Relaxed structures from a DFT study of Ti substituting for Si at the coincidence interface of C54 TiSi2(001) with two sheets of graphene

They can include metastable forms and reference structures, such as a clean host or a free molecule. Learned potentials proposed many of the starting structures, and made any amorphous part.

A periodic cell (Si63Ti33), relaxed in r2SCAN+rVV10:
96
Lattice="9.5415 0 0 4.7707 8.214 8.507 4.7707 -8.214 8.507" pbc="T T T"
Ti 2.375 -0.001 0.001
Si 3.576 -0.709 2.126
Si 8.344 -0.702 2.107
Si 1.188 0.736 2.12
Si 5.96 0.729 2.126
Ti 3.574 2.061 2.138
Si 4.782 -2.772 4.234
Si 9.544 -2.734 4.194
Si 7.16 -1.33 4.228
Ti 9.538 0.016 4.241
Si 11.894 -1.4 4.271
Ti 4.764 0.003 4.254
Si 7.159 1.34 4.253
Si 11.924 1.332 4.25
Si 4.765 2.771 4.265
Si 9.536 2.777 4.251
Ti 7.161 4.115 4.267
Ti 11.92 4.11 4.261
Si 13.095 -4.811 6.341
Ti 5.961 -6.143 6.377
Si 8.375 -4.809 6.413
Ti 10.738 -3.485 6.38
Si 5.963 -3.395 6.379
Ti 3.613 -2.044 6.393
Ti 8.312 -2.044 6.362
Si 5.964 -0.732 6.378
Si 10.732 -0.748 6.378
Si 8.353 0.713 6.379
Si 13.113 0.713 6.379
Ti 5.962 2.049 6.377
Ti 10.733 2.03 6.378
Si 8.351 3.391 6.378
Si 13.115 3.39 6.378
Si 5.962 4.825 6.379
Si 10.733 4.819 6.379
Ti 8.349 6.158 6.379
Ti 13.115 6.157 6.376
Ti 11.92 -8.187 8.496
Si 4.768 -6.881 8.5
Si 9.522 -6.891 8.525
Si 7.146 -5.441 8.514
Si 11.874 -5.379 8.474
Ti 14.302 -4.106 8.51
Si 7.143 -2.772 8.521
Si 9.569 -1.402 8.486
Si 14.306 -1.33 8.529
Ti 7.16 0.002 8.505
Ti 11.928 0.016 8.517
Si 9.541 1.333 8.504
Si 14.308 1.34 8.503
Si 7.157 2.771 8.493
Si 11.928 2.777 8.506
Ti 4.764 4.116 8.492
Ti 9.546 4.11 8.497
Si 7.156 5.439 8.489
Si 11.92 5.449 8.495
Si 9.534 6.883 8.501
Si 14.302 6.892 8.491
Ti 9.501 -4.109 8.599
Si 11.923 -2.732 8.564
Ti 13.107 -6.142 10.616
Si 15.497 -4.814 10.638
Si 13.111 -3.373 10.64
Ti 15.497 -2.044 10.644
Si 8.35 -0.709 10.63
Si 13.124 -0.701 10.649
Si 5.963 0.728 10.631
Si 10.735 0.735 10.637
Ti 8.35 2.06 10.617
Ti 13.129 2.072 10.646
Si 5.956 3.403 10.598
Si 10.741 3.401 10.624
Si 8.363 4.85 10.594
Si 13.124 4.841 10.624
Ti 5.969 6.182 10.592
Ti 10.738 6.171 10.617
Si 10.74 -4.811 10.666
Si 8.331 -3.364 10.67
Ti 10.725 -2.031 10.67
Si 7.174 1.324 12.737
Si 9.549 2.772 12.747
Ti 7.194 4.104 12.665
Si 9.54 -2.775 12.774
Si 14.317 -2.765 12.767
Si 7.159 -1.332 12.763
Si 11.933 -1.323 12.773
Ti 9.55 -0.001 12.756
Ti 14.317 0.028 12.77
Si 11.927 1.333 12.761
Si 14.36 2.835 12.789
Ti 11.934 4.107 12.755
Si 10.733 -0.714 14.885
Si 15.504 -0.743 14.885
Si 8.359 0.73 14.877
Si 13.105 0.73 14.894
Ti 15.504 1.961 14.883

A periodic cell (C48Si41Ti22), relaxed in r2SCAN+rVV10 with the first 33 atoms held:
111
Lattice="7.103 4.1253 0 -7.1453 4.1253 0 0.7723 -0.3913 22.6461" pbc="T T T"
C 6.3 3.184 16.144
C 0.373 1.12 16.191
C 2.747 1.121 16.25
C -0.817 1.809 16.179
C 1.558 1.809 16.234
C 3.932 1.809 16.219
C -0.826 3.184 16.191
C 1.55 3.184 16.238
C 3.924 3.184 16.204
C -2.015 3.872 16.206
C 0.36 3.873 16.208
C 2.735 3.872 16.236
C 5.109 3.873 16.162
C 7.485 3.872 16.178
C -2.023 5.246 16.186
C 0.351 5.247 16.192
C 5.1 5.247 16.18
C -0.837 5.934 16.155
C 1.536 5.935 16.239
C 3.912 5.934 16.238
C 1.527 7.309 16.238
C -3.199 3.184 16.254
C -4.39 3.873 16.267
C 2.726 5.246 16.253
Ti 2.7 6.632 19.547
Si 2.602 1.173 19.602
Ti 0.351 2.51 19.553
Ti 5.094 2.506 19.554
Si -1.908 3.836 19.601
Si 2.838 3.839 19.601
Si 7.571 3.85 19.591
Si 0.211 5.307 19.597
Si 4.976 5.291 19.595
Ti 0.772 0.836 1.198
Si -1.569 2.216 1.209
Si 3.178 2.215 1.202
Si -4.033 3.576 1.202
Si 0.715 3.583 1.209
Si 5.476 3.575 1.212
Ti -1.622 4.958 1.205
Ti 3.127 4.96 1.202
Si 0.781 6.345 1.206
Si -0.449 1.501 3.339
Ti -2.801 2.892 3.324
Ti 1.944 2.898 3.326
Si -5.147 4.305 3.33
Si 4.346 4.278 3.334
Si -2.848 5.633 3.331
Si 1.901 5.63 3.327
Ti -0.445 7.019 3.349
Si -0.406 4.296 3.353
Si -2.759 4.294 5.435
Ti 1.925 7.027 5.445
Si 1.891 1.516 5.463
Ti -0.418 2.894 5.476
Ti 4.345 2.891 5.476
Si 1.969 4.309 5.459
Si 6.712 4.302 5.487
Si -0.466 5.638 5.529
Si 4.293 5.605 5.46
Si -3.894 2.37 7.52
Si 3.028 3.437 7.542
Si -1.651 3.568 7.603
Ti -3.996 4.97 7.554
Si 0.765 7.756 7.568
Ti 0.772 4.952 7.651
Ti 5.468 4.959 7.651
Si -1.652 6.392 7.731
Si 0.734 2.312 7.763
Si 3.133 4.996 9.365
Si 0.152 6.564 9.535
Si -1.132 2.378 9.637
Si 3.152 2.205 9.721
Si -4.044 3.585 9.723
Ti 0.874 0.803 9.829
Ti -1.773 4.911 9.83
Ti 0.948 3.711 10.496
Ti 5.269 3.759 10.535
C -0.436 4.363 12.395
C 6.688 4.364 12.42
C -1.644 6.426 12.446
C 0.792 0.916 12.487
C 0.771 2.3 12.455
C -0.43 2.988 12.513
C -1.647 5.041 12.463
C -0.444 7.112 12.502
C 0.762 5.062 12.559
C 5.49 5.063 12.607
C -1.617 2.311 12.699
C 1.954 2.996 12.667
C 4.317 2.996 12.672
C 0.748 6.434 12.663
C 3.136 2.297 12.783
C -5.192 4.366 12.784
C -2.804 4.366 12.769
C 1.939 4.37 12.764
C 4.314 4.369 12.791
C -2.789 2.992 12.913
C -4 5.062 12.852
C 1.914 7.116 12.903
C 3.123 5.062 12.953
C 3.115 6.43 13.025
Si 1.555 1.843 21.719
Si -0.863 3.17 21.72
Si 3.887 3.174 21.719
Ti -3.227 4.567 21.673
Ti 1.523 4.57 21.675
Ti 6.274 4.567 21.684
Si -0.841 5.964 21.72
Si 3.912 5.962 21.712
Si 1.488 7.3 21.712

A periodic cell (C48Si41Ti22), relaxed in r2SCAN+rVV10 with the first 33 atoms held:
111
Lattice="7.103 4.1253 0 -7.1453 4.1253 0 0.7723 -0.3913 22.6461" pbc="T T T"
C 6.3 3.184 16.144
C 0.373 1.12 16.191
C 2.747 1.121 16.25
C -0.817 1.809 16.179
C 1.558 1.809 16.234
C 3.932 1.809 16.219
C -0.826 3.184 16.191
C 1.55 3.184 16.238
C 3.924 3.184 16.204
C -2.015 3.872 16.206
C 0.36 3.873 16.208
C 2.735 3.872 16.236
C 5.109 3.873 16.162
C 7.485 3.872 16.178
C -2.023 5.246 16.186
C 0.351 5.247 16.192
C 5.1 5.247 16.18
C -0.837 5.934 16.155
C 1.536 5.935 16.239
C 3.912 5.934 16.238
C 1.527 7.309 16.238
C -3.199 3.184 16.254
C -4.39 3.873 16.267
C 2.726 5.246 16.253
Ti 2.7 6.632 19.547
Si 2.602 1.173 19.602
Ti 0.351 2.51 19.553
Ti 5.094 2.506 19.554
Si -1.908 3.836 19.601
Si 2.838 3.839 19.601
Si 7.571 3.85 19.591
Si 0.211 5.307 19.597
Si 4.976 5.291 19.595
Ti 0.772 0.836 1.206
Si -1.567 2.217 1.208
Si 3.181 2.22 1.2
Si -4.031 3.577 1.2
Si 0.721 3.582 1.205
Si 5.474 3.576 1.206
Ti -1.621 4.96 1.202
Ti 3.128 4.962 1.196
Si 0.779 6.349 1.199
Si -0.451 1.505 3.348
Ti -2.798 2.894 3.326
Ti 1.948 2.899 3.326
Si -5.142 4.301 3.333
Si -0.402 4.285 3.34
Si 4.354 4.297 3.322
Si -2.853 5.621 3.326
Si 1.901 5.632 3.315
Ti -0.444 7.023 3.342
Ti 4.347 2.899 5.437
Si 1.952 4.323 5.442
Ti 1.918 7.014 5.444
Si 1.913 1.515 5.476
Ti -0.448 2.901 5.483
Si -2.761 4.29 5.464
Si 6.711 4.289 5.503
Si -0.447 5.619 5.496
Si 4.274 5.615 5.477
Si -3.88 2.417 7.514
Si 3.034 3.405 7.457
Si -1.697 6.196 7.546
Si 0.735 2.293 7.63
Si -6.222 3.724 7.583
Ti -3.985 4.98 7.642
Si -1.677 3.509 7.723
Ti 5.514 4.929 7.683
Ti 0.783 4.997 7.697
Si 3.165 4.94 9.206
Si -0.456 7.063 9.354
Si 3.244 2.309 9.693
Ti 0.894 0.946 9.776
Si 0.702 3.487 9.804
Si -1.447 2.302 9.857
Ti -1.663 4.928 9.865
Ti 1.303 5.784 10.743
Ti 4.918 4.119 10.828
C 1.378 0.528 12.504
C 2.567 1.208 12.536
C -3.381 4.626 12.515
C -2.195 5.309 12.549
C 1.35 7.387 12.511
C 4.942 2.57 12.65
C 2.547 6.697 12.638
C 0.202 1.207 12.748
C -3.37 3.264 12.676
C 6.122 3.261 12.731
C -1.016 4.621 12.725
C 0.173 6.696 12.678
C 2.556 2.56 12.766
C 3.744 3.256 12.778
C 6.116 4.636 12.823
C 0.173 5.321 12.757
C 2.544 5.33 12.832
C -2.196 2.587 12.899
C 0.191 2.567 12.936
C 1.376 3.245 12.902
C -1.01 3.261 12.926
C 1.366 4.63 12.861
C 3.74 4.63 12.89
C 4.922 5.328 12.919
Si 1.557 1.842 21.721
Si -0.862 3.171 21.721
Si 3.888 3.174 21.717
Ti -3.225 4.569 21.672
Ti 1.524 4.572 21.673
Ti 6.274 4.57 21.681
Si -0.84 5.966 21.719
Si 3.913 5.965 21.711
Si 1.49 7.304 21.712

A periodic cell (C48Si41Ti22), relaxed in r2SCAN+rVV10 with the first 33 atoms held:
111
Lattice="7.103 4.1253 0 -7.1453 4.1253 0 0.7723 -0.3913 22.6461" pbc="T T T"
C 6.3 3.184 16.144
C 0.373 1.12 16.191
C 2.747 1.121 16.25
C -0.817 1.809 16.179
C 1.558 1.809 16.234
C 3.932 1.809 16.219
C -0.826 3.184 16.191
C 1.55 3.184 16.238
C 3.924 3.184 16.204
C -2.015 3.872 16.206
C 0.36 3.873 16.208
C 2.735 3.872 16.236
C 5.109 3.873 16.162
C 7.485 3.872 16.178
C -2.023 5.246 16.186
C 0.351 5.247 16.192
C 5.1 5.247 16.18
C -0.837 5.934 16.155
C 1.536 5.935 16.239
C 3.912 5.934 16.238
C 1.527 7.309 16.238
C -3.199 3.184 16.254
C -4.39 3.873 16.267
C 2.726 5.246 16.253
Ti 2.7 6.632 19.547
Si 2.602 1.173 19.602
Ti 0.351 2.51 19.553
Ti 5.094 2.506 19.554
Si -1.908 3.836 19.601
Si 2.838 3.839 19.601
Si 7.571 3.85 19.591
Si 0.211 5.307 19.597
Si 4.976 5.291 19.595
Ti 0.765 0.83 1.188
Si -1.578 2.213 1.2
Si 3.172 2.213 1.197
Si -4.034 3.574 1.193
Si 0.712 3.577 1.195
Si 5.464 3.575 1.198
Ti -1.631 4.958 1.196
Ti 3.122 4.957 1.193
Si 0.776 6.34 1.189
Si -0.454 1.496 3.317
Ti -2.808 2.892 3.319
Ti 1.94 2.897 3.317
Si -5.158 4.29 3.313
Si -0.41 4.293 3.323
Si 4.339 4.284 3.325
Si -2.854 5.622 3.33
Si 1.894 5.625 3.311
Ti -0.453 7.015 3.316
Si 1.925 1.501 5.439
Ti -0.442 2.886 5.433
Si 1.933 4.303 5.446
Si 6.696 4.276 5.449
Ti 1.923 7.017 5.424
Ti 4.308 2.901 5.452
Si -2.771 4.281 5.461
Si -0.489 5.63 5.473
Si 4.281 5.622 5.461
Si 0.752 2.221 7.549
Si -6.29 3.686 7.508
Si -1.639 3.48 7.602
Si 3.074 3.617 7.575
Ti 5.496 4.907 7.615
Ti -3.985 4.989 7.607
Ti 0.717 4.98 7.623
Si -1.688 6.32 7.587
Si 3.122 6.338 7.578
Si -0.081 6.794 9.41
Si 0.723 3.42 9.621
Si -4.081 3.466 9.638
Ti 0.865 0.889 9.727
Si 3.373 2.472 9.654
Ti -1.714 4.872 9.718
Ti 2.926 5.015 9.737
Si -1.671 2.164 9.759
Ti 5.311 3.82 10.817
C -1.836 6.497 12.746
C 4.118 3.061 12.809
C -0.637 4.435 12.822
C 1.737 4.439 12.848
C 4.111 4.44 12.813
C 6.489 4.44 12.823
C -1.828 5.116 12.767
C 0.55 5.129 12.829
C 2.917 5.133 12.831
C 0.548 6.497 12.829
C -0.645 7.187 12.768
C 0.576 1.007 12.859
C -1.814 2.384 12.913
C 0.563 2.379 12.916
C 2.93 2.372 12.894
C -3.002 3.066 12.936
C -0.63 3.067 12.91
C 1.748 3.063 12.914
C -5.386 4.439 12.896
C -3.012 4.435 12.878
C -4.203 5.13 12.91
C 5.299 5.13 12.861
C 2.912 6.503 12.915
C 1.723 7.186 12.907
Si 1.553 1.839 21.715
Si -0.863 3.169 21.716
Si 3.885 3.17 21.715
Ti -3.229 4.566 21.669
Ti 1.521 4.567 21.665
Ti 6.271 4.566 21.678
Si -0.844 5.963 21.715
Si 3.908 5.96 21.707
Si 1.489 7.298 21.705

A slab (C48Si41Ti22), relaxed in r2SCAN+rVV10 with the first 33 atoms held:
111
Lattice="7.103 4.1253 0 -7.1453 4.1253 0 0 0 32.85" pbc="T T F"
C 0.373 1.12 9.804
C -0.817 1.809 9.791
C 1.558 1.809 9.846
C -0.826 3.184 9.804
C 1.55 3.184 9.85
C 3.924 3.184 9.816
C -2.015 3.872 9.819
C 0.36 3.873 9.82
C 2.735 3.872 9.849
C 5.109 3.873 9.774
C -2.023 5.246 9.799
C 0.351 5.247 9.805
C 5.1 5.247 9.793
C -3.213 5.934 9.832
C -0.837 5.934 9.768
C -0.845 7.309 9.757
C 0.34 7.997 9.791
C -3.199 3.184 9.867
C -4.39 3.873 9.879
C -4.398 5.246 9.863
C 2.726 5.246 9.866
C 1.536 5.935 9.852
C 3.912 5.934 9.851
C 1.527 7.309 9.851
Ti 0.351 2.51 13.166
Si -1.908 3.836 13.214
Si 2.838 3.839 13.213
Si -4.543 5.298 13.215
Si 0.211 5.307 13.21
Si 4.976 5.291 13.208
Ti -2.051 6.631 13.166
Ti 2.7 6.632 13.16
Si 0.426 7.975 13.204
C 0.272 1.165 6.486
C -2.111 2.539 6.493
C 0.263 2.539 6.49
C 2.638 2.539 6.504
C -3.301 3.228 6.507
C -0.926 3.228 6.486
C 1.448 3.228 6.5
C 3.823 3.228 6.493
C -5.684 4.602 6.499
C -3.309 4.602 6.504
C -0.935 4.602 6.482
C 1.44 4.602 6.499
C 3.815 4.602 6.496
C 6.19 4.602 6.475
C -4.499 5.29 6.507
C -2.124 5.29 6.486
C 0.251 5.29 6.484
C 2.625 5.29 6.506
C 5 5.29 6.485
C -2.133 6.664 6.479
C 0.242 6.664 6.481
C 2.617 6.665 6.51
C -0.947 7.353 6.471
C 1.427 7.353 6.499
Si -3.191 1.842 15.317
Si 1.557 1.844 15.325
Si -0.859 3.173 15.324
Si 3.891 3.175 15.324
Ti -3.224 4.571 15.277
Ti 1.525 4.573 15.276
Ti 6.275 4.573 15.284
Si -0.84 5.97 15.322
Si 1.491 7.301 15.318
Si -0.795 1.827 17.449
Si -3.256 3.188 17.446
Ti -5.598 4.57 17.446
Ti -0.849 4.573 17.444
Ti 3.897 4.574 17.446
Si -3.196 5.953 17.449
Si 1.558 5.954 17.447
Si -0.899 7.317 17.446
Si 1.494 3.193 17.452
Si 0.328 1.114 19.571
Ti -2.021 2.515 19.561
Ti 2.725 2.513 19.57
Si -4.376 3.896 19.576
Si 0.378 3.912 19.572
Si 5.121 3.903 19.558
Si -2.073 5.231 19.57
Si 2.682 5.246 19.586
Ti 0.328 6.629 19.564
Ti 0.353 2.512 21.691
Si -1.999 3.9 21.71
Si 2.735 3.904 21.711
Si -4.444 5.234 21.7
Si 5.065 5.237 21.661
Si 0.28 5.251 21.724
Ti -2.049 6.638 21.674
Ti 2.681 6.64 21.725
Si 0.368 8.01 21.694
Si 1.594 1.867 23.815
Ti 6.291 4.576 23.77
Si 3.951 5.922 23.789
Si -0.89 5.97 23.838
Si -0.848 3.126 23.862
Si 3.945 3.184 23.851
Ti -3.24 4.549 23.859
Ti 1.526 4.603 23.866
Si 1.443 7.329 23.937
Si -3.12 2.996 25.875
Si 1.534 3.154 25.92
Ti -0.781 4.457 25.975
Ti 3.896 4.587 25.967
Ti -5.256 4.691 26.009
Si -2.897 6.115 25.977
Ti -0.521 7.298 25.991
Si -0.7 1.7 26.054
Si 1.648 6 26.217

A slab (C48Si41Ti22), relaxed in r2SCAN+rVV10 with the first 33 atoms held:
111
Lattice="7.103 4.1253 0 -7.1453 4.1253 0 0 0 32.85" pbc="T T F"
C 0.373 1.12 9.804
C -0.817 1.809 9.791
C 1.558 1.809 9.846
C -0.826 3.184 9.804
C 1.55 3.184 9.85
C 3.924 3.184 9.816
C -2.015 3.872 9.819
C 0.36 3.873 9.82
C 2.735 3.872 9.849
C 5.109 3.873 9.774
C -2.023 5.246 9.799
C 0.351 5.247 9.805
C 5.1 5.247 9.793
C -3.213 5.934 9.832
C -0.837 5.934 9.768
C -0.845 7.309 9.757
C 0.34 7.997 9.791
C -3.199 3.184 9.867
C -4.39 3.873 9.879
C -4.398 5.246 9.863
C 2.726 5.246 9.866
C 1.536 5.935 9.852
C 3.912 5.934 9.851
C 1.527 7.309 9.851
Ti 0.351 2.51 13.166
Si -1.908 3.836 13.214
Si 2.838 3.839 13.213
Si -4.543 5.298 13.215
Si 0.211 5.307 13.21
Si 4.976 5.291 13.208
Ti -2.051 6.631 13.166
Ti 2.7 6.632 13.16
Si 0.426 7.975 13.204
C 0.286 1.153 6.486
C -2.096 2.528 6.492
C 0.278 2.528 6.49
C 2.653 2.528 6.503
C -3.286 3.216 6.506
C -0.911 3.216 6.486
C 1.463 3.216 6.5
C 3.838 3.216 6.492
C -5.669 4.59 6.499
C -3.294 4.59 6.503
C -0.92 4.59 6.482
C 1.455 4.59 6.499
C 3.83 4.59 6.495
C 6.204 4.59 6.475
C -4.484 5.279 6.507
C -2.109 5.279 6.486
C 0.265 5.279 6.485
C 2.64 5.279 6.506
C 5.015 5.279 6.485
C -2.118 6.653 6.479
C 0.257 6.653 6.481
C 2.632 6.653 6.509
C -0.932 7.341 6.471
C 1.442 7.341 6.499
Si -3.191 1.843 15.315
Si 1.556 1.846 15.322
Si -0.86 3.173 15.324
Si 3.892 3.175 15.322
Ti -3.224 4.572 15.272
Ti 1.525 4.573 15.279
Ti 6.276 4.572 15.287
Si -0.842 5.968 15.322
Si 1.494 7.304 15.314
Si -3.26 3.189 17.441
Ti -5.599 4.576 17.439
Ti -0.85 4.572 17.445
Ti 3.903 4.573 17.436
Si -3.194 5.956 17.444
Si 1.555 5.959 17.447
Si -0.8 1.829 17.451
Si 1.499 3.194 17.453
Si -0.891 7.311 17.451
Si 2.68 5.235 19.548
Si 0.325 1.117 19.569
Ti -2.031 2.521 19.56
Ti 2.725 2.501 19.573
Si -4.369 3.922 19.562
Si 0.369 3.901 19.575
Si 5.122 3.894 19.554
Si -2.078 5.239 19.57
Ti 0.332 6.63 19.579
Ti 2.675 6.635 21.645
Ti 0.355 2.507 21.699
Si -6.759 3.907 21.698
Si -2.01 3.934 21.715
Si 2.754 3.9 21.7
Si 0.298 5.231 21.721
Si 5.053 5.232 21.659
Ti -2.041 6.634 21.688
Si -4.449 5.242 21.757
Si -3.088 2.064 23.663
Si 3.891 3.144 23.84
Si -5.564 3.22 23.794
Si -0.827 3.175 23.832
Ti 1.57 4.566 23.836
Ti 6.234 4.588 23.833
Si 1.502 1.857 23.886
Si -0.803 6 23.901
Ti -3.192 4.668 23.993
Si 3.95 4.894 25.576
Si -0.281 1.96 25.927
Si 1.049 6.107 25.863
Ti 2.363 2.969 25.973
Ti -5.501 4.443 25.978
Ti -0.861 4.44 25.988
Si -3.215 3.129 26.128
Ti -1.541 7.149 26.058
Si -3.167 5.358 26.779

A slab (C48Si42Ti21), relaxed in r2SCAN+rVV10 with the first 33 atoms held:
111
Lattice="7.103 4.1253 0 -7.1453 4.1253 0 0 0 32.85" pbc="T T F"
C 0.373 1.12 9.804
C -0.817 1.809 9.791
C 1.558 1.809 9.846
C -0.826 3.184 9.804
C 1.55 3.184 9.85
C 3.924 3.184 9.816
C -2.015 3.872 9.819
C 0.36 3.873 9.82
C 2.735 3.872 9.849
C 5.109 3.873 9.774
C -2.023 5.246 9.799
C 0.351 5.247 9.805
C 5.1 5.247 9.793
C -3.213 5.934 9.832
C -0.837 5.934 9.768
C -0.845 7.309 9.757
C 0.34 7.997 9.791
C -3.199 3.184 9.867
C -4.39 3.873 9.879
C -4.398 5.246 9.863
C 2.726 5.246 9.866
C 1.536 5.935 9.852
C 3.912 5.934 9.851
C 1.527 7.309 9.851
Ti 0.351 2.51 13.166
Si -1.908 3.836 13.214
Si 2.838 3.839 13.213
Si -4.543 5.298 13.215
Si 0.211 5.307 13.21
Si 4.976 5.291 13.208
Ti -2.051 6.631 13.166
Ti 2.7 6.632 13.16
Si 0.426 7.975 13.204
C -0.865 0.502 6.475
C -2.055 1.191 6.485
C 0.32 1.19 6.487
C -4.438 2.565 6.51
C -2.063 2.565 6.492
C 0.311 2.565 6.491
C 2.686 2.565 6.503
C -5.628 3.253 6.5
C -3.253 3.253 6.506
C -0.878 3.253 6.487
C 1.497 3.253 6.501
C 3.871 3.253 6.492
C -5.636 4.627 6.5
C -3.261 4.627 6.503
C -0.887 4.627 6.482
C 1.488 4.627 6.5
C 3.863 4.627 6.495
C -4.451 5.316 6.507
C -2.076 5.316 6.486
C 0.298 5.316 6.486
C 2.673 5.316 6.506
C -2.084 6.69 6.479
C 0.29 6.69 6.482
C -0.899 7.378 6.472
Si 1.555 1.843 15.323
Si -0.863 3.169 15.324
Si 3.89 3.172 15.32
Ti -3.226 4.568 15.272
Ti 1.523 4.569 15.281
Ti 6.274 4.569 15.289
Si -0.845 5.963 15.322
Si 3.91 5.966 15.314
Si 1.493 7.301 15.314
Si -3.262 3.184 17.439
Ti -5.603 4.572 17.441
Ti -0.848 4.565 17.444
Ti 3.899 4.57 17.434
Si -3.196 5.953 17.442
Si 1.549 5.957 17.448
Si -0.801 1.827 17.454
Si 1.497 3.187 17.457
Si -0.892 7.306 17.451
Si 5.119 3.895 19.544
Si 2.676 5.236 19.545
Si 0.326 1.114 19.575
Ti -2.037 2.516 19.563
Ti 2.727 2.502 19.577
Si -4.374 3.918 19.558
Si 0.366 3.892 19.583
Si -2.084 5.219 19.556
Ti 0.326 6.62 19.585
Ti -2.02 6.612 21.64
Ti 2.675 6.635 21.643
Ti 0.331 2.501 21.71
Si -2.001 3.926 21.728
Si 2.711 3.922 21.698
Si -4.431 5.239 21.737
Si 5.041 5.223 21.662
Si 0.352 8.021 21.703
Si 0.301 5.218 21.752
Si -3.129 2.046 23.671
Si 4.001 3.22 23.694
Si 1.451 1.774 23.813
Si -5.536 3.212 23.803
Ti 6.245 4.586 23.832
Si -0.833 3.155 23.885
Ti 1.561 4.571 23.926
Si -0.845 5.968 23.884
Ti -3.202 4.684 23.996
Si 2.711 2.704 25.608
Si 3.733 4.9 25.624
Si 0.85 6.251 25.832
Si -0.702 1.824 26.014
Ti -0.936 4.419 26
Ti -5.621 4.557 25.976
Ti -1.713 7.171 26.022
Si -3.316 3.127 26.064
Si -3.228 5.274 26.915

A slab (C48Si41Ti22), relaxed in r2SCAN+rVV10 with the first 33 atoms held:
111
Lattice="7.103 4.1253 0 -7.1453 4.1253 0 0 0 32.85" pbc="T T F"
C 0.373 1.12 9.804
C -0.817 1.809 9.791
C 1.558 1.809 9.846
C -0.826 3.184 9.804
C 1.55 3.184 9.85
C 3.924 3.184 9.816
C -2.015 3.872 9.819
C 0.36 3.873 9.82
C 2.735 3.872 9.849
C 5.109 3.873 9.774
C -2.023 5.246 9.799
C 0.351 5.247 9.805
C 5.1 5.247 9.793
C -3.213 5.934 9.832
C -0.837 5.934 9.768
C -0.845 7.309 9.757
C 0.34 7.997 9.791
C -3.199 3.184 9.867
C -4.39 3.873 9.879
C -4.398 5.246 9.863
C 2.726 5.246 9.866
C 1.536 5.935 9.852
C 3.912 5.934 9.851
C 1.527 7.309 9.851
Ti 0.351 2.51 13.166
Si -1.908 3.836 13.214
Si 2.838 3.839 13.213
Si -4.543 5.298 13.215
Si 0.211 5.307 13.21
Si 4.976 5.291 13.208
Ti -2.051 6.631 13.166
Ti 2.7 6.632 13.16
Si 0.426 7.975 13.204
C 0.311 1.105 6.486
C -2.072 2.479 6.491
C 0.303 2.479 6.49
C 2.677 2.479 6.504
C -3.261 3.167 6.506
C -0.887 3.167 6.485
C 1.488 3.167 6.501
C 3.862 3.167 6.493
C -5.645 4.542 6.5
C -3.27 4.542 6.504
C -0.895 4.542 6.482
C 1.479 4.542 6.5
C 3.854 4.541 6.494
C 6.229 4.542 6.474
C -4.46 5.23 6.508
C -2.085 5.23 6.486
C 0.29 5.23 6.485
C 2.665 5.23 6.506
C 5.039 5.23 6.483
C -2.093 6.604 6.479
C 0.282 6.604 6.481
C 2.656 6.604 6.51
C -0.908 7.293 6.471
C 1.467 7.293 6.5
Si 1.555 1.844 15.324
Si -0.861 3.173 15.323
Si 3.89 3.173 15.328
Ti -3.225 4.571 15.276
Ti 1.523 4.569 15.281
Ti 6.274 4.569 15.282
Si -0.841 5.969 15.326
Si 3.911 5.965 15.317
Si 1.489 7.296 15.314
Si -0.793 1.824 17.442
Si -3.264 3.188 17.44
Ti -5.601 4.567 17.438
Ti -0.851 4.569 17.446
Ti 3.897 4.571 17.449
Si 1.552 5.954 17.448
Si -0.909 7.315 17.449
Si 1.5 3.184 17.462
Si -3.201 5.952 17.462
Ti -2.025 2.509 19.546
Si 0.324 1.106 19.558
Ti 2.729 2.524 19.604
Si -4.38 3.902 19.564
Si 0.372 3.908 19.585
Si 5.119 3.919 19.582
Si -2.075 5.222 19.573
Si 2.676 5.246 19.576
Ti 0.314 6.624 19.563
Ti 0.351 2.498 21.686
Si -2.083 3.841 21.717
Si -4.495 5.208 21.712
Si 0.266 5.253 21.72
Si 5.048 5.262 21.705
Ti -2.097 6.619 21.667
Ti 2.687 6.629 21.684
Si 0.354 7.999 21.677
Si 2.75 3.996 21.804
Si -0.894 3.103 23.763
Ti 6.378 4.452 23.825
Si -1.028 5.889 23.823
Si 1.555 1.866 23.866
Si 3.796 3.158 23.928
Ti 1.333 4.541 23.932
Ti -3.292 4.646 23.91
Si 1.646 7.252 23.896
Ti 4.025 5.826 24.065
Si 0.384 6.327 25.704
Ti -1.337 4.318 25.885
Si 0.992 3.002 25.963
Ti -5.952 4.6 26.012
Si 3.012 4.558 26.034
Si -1.21 1.674 26.125
Si -3.762 3.181 26.14
Ti 5.26 3.282 26.053
Si -3.652 5.57 26.445
